Relaxed crystal structures

LaIr2Al3 (Cmcm), relaxed in r2SCAN:
{"group": "Cmcm", "cell": {"a": 10.018, "b": 7.898, "c": 5.601}, "sites": [["La", "4c", 0, 0.1498, 0.25], ["Ir", "8e", 0.2947, 0, 0], ["Al", "4c", 0, 0.5529, 0.25], ["Al", "8g", 0.1894, 0.7781, 0.25]]}

LaRhAl4Si2 (P4/mmm), relaxed in r2SCAN:
{"group": "P4/mmm", "cell": {"a": 4.248, "c": 8.045}, "sites": [["La", "1b", 0, 0, 0.5], ["Rh", "1a", 0, 0, 0], ["Al", "4i", 0, 0.5, 0.1661], ["Si", "2h", 0.5, 0.5, 0.3561]]}

LaRh2Al5 (Immm), relaxed in r2SCAN:
{"group": "Immm", "cell": {"a": 7.223, "b": 9.879, "c": 4.097}, "sites": [["La", "2a", 0, 0, 0], ["Rh", "4h", 0, 0.2618, 0.5], ["Al", "2b", 0, 0.5, 0.5], ["Al", "8n", 0.188, 0.3418, 0]]}

LaY2RhAl3Si2 (Amm2), relaxed in r2SCAN:
{"group": "Amm2", "cell": {"a": 4.291, "b": 12.199, "c": 6.966}, "sites": [["Rh", "2a", 0, 0, 0], ["La", "2a", 0, 0, 0.5735], ["Y", "4d", 0, 0.2933, 0.6946], ["Al", "2b", 0.5, 0, 0.2159], ["Al", "4e", 0.5, 0.1172, 0.879], ["Si", "4e", 0.5, 0.3271, 0.99]]}

LaNiRhAl5 (Imm2), relaxed in r2SCAN:
{"group": "Imm2", "cell": {"a": 7.122, "b": 4.053, "c": 9.797}, "sites": [["La", "2a", 0, 0, 0], ["Rh", "2b", 0, 0.5, 0.2724], ["Ni", "2b", 0, 0.5, 0.7442], ["Al", "2b", 0, 0.5, 0.5126], ["Al", "4c", 0.1925, 0, 0.3456], ["Al", "4c", 0.1853, 0, 0.666]]}

LaYRhAl4Si2 (I4mm), relaxed in r2SCAN:
{"group": "I4mm", "cell": {"a": 4.215, "c": 19.842}, "sites": [["Rh", "2a", 0, 0, 0], ["Al", "4b", 0, 0.5, 0.0677], ["Al", "4b", 0, 0.5, 0.9324], ["La", "2a", 0, 0, 0.1875], ["Y", "2a", 0, 0, 0.8181], ["Si", "2a", 0, 0, 0.6571], ["Si", "2a", 0, 0, 0.3435]]}

LaYRhAl4Si2 (P4/nmm), relaxed in r2SCAN:
{"group": "P4/nmm", "origin": 2, "cell": {"a": 4.204, "c": 19.889}, "sites": [["La", "2c", 0.25, 0.25, 0.0659], ["Si", "2c", 0.25, 0.25, 0.8981], ["Rh", "2c", 0.25, 0.25, 0.2566], ["Al", "4f", 0.75, 0.25, 0.1887], ["Al", "4f", 0.75, 0.25, 0.3237], ["Y", "2c", 0.25, 0.25, 0.4373], ["Si", "2c", 0.25, 0.25, 0.5863]]}

LaYRhAl4Si2 (Amm2), relaxed in r2SCAN:
{"group": "Amm2", "cell": {"a": 4.267, "b": 4.119, "c": 21.031}, "sites": [["Rh", "2a", 0, 0, 0], ["Al", "2b", 0.5, 0, 0.0683], ["Al", "2b", 0.5, 0, 0.9392], ["Al", "2a", 0, 0, 0.5685], ["Al", "2a", 0, 0, 0.4385], ["La", "2a", 0, 0, 0.1871], ["Y", "2a", 0, 0, 0.8366], ["Si", "2b", 0.5, 0, 0.7417], ["Si", "2b", 0.5, 0, 0.3213]]}

LaY2PdAl3Si2 (Amm2), relaxed in r2SCAN:
{"group": "Amm2", "cell": {"a": 4.314, "b": 12.167, "c": 6.984}, "sites": [["Pd", "2a", 0, 0, 0], ["La", "2a", 0, 0, 0.5694], ["Y", "4d", 0, 0.2912, 0.6926], ["Al", "2b", 0.5, 0, 0.2183], ["Al", "4e", 0.5, 0.1192, 0.8745], ["Si", "4e", 0.5, 0.3266, 0.9838]]}

LaRhAl4Si2 (R-3m), relaxed in r2SCAN:
{"group": "R-3m", "cell": {"a": 4.119, "c": 32.282}, "sites": [["Rh", "3a", 0, 0, 0], ["La", "3b", 0, 0, 0.5], ["Al", "6c", 0, 0, 0.0781], ["Al", "6c", 0, 0, 0.3078], ["Si", "6c", 0, 0, 0.2268]]}

LaRhAl4Si2 (I4mm), relaxed in r2SCAN:
{"group": "I4mm", "cell": {"a": 4.103, "c": 17.37}, "sites": [["Rh", "2a", 0, 0, 0], ["Al", "4b", 0, 0.5, 0.0784], ["Al", "4b", 0, 0.5, 0.9123], ["La", "2a", 0, 0, 0.2461], ["Si", "2a", 0, 0, 0.672], ["Si", "2a", 0, 0, 0.8175]]}
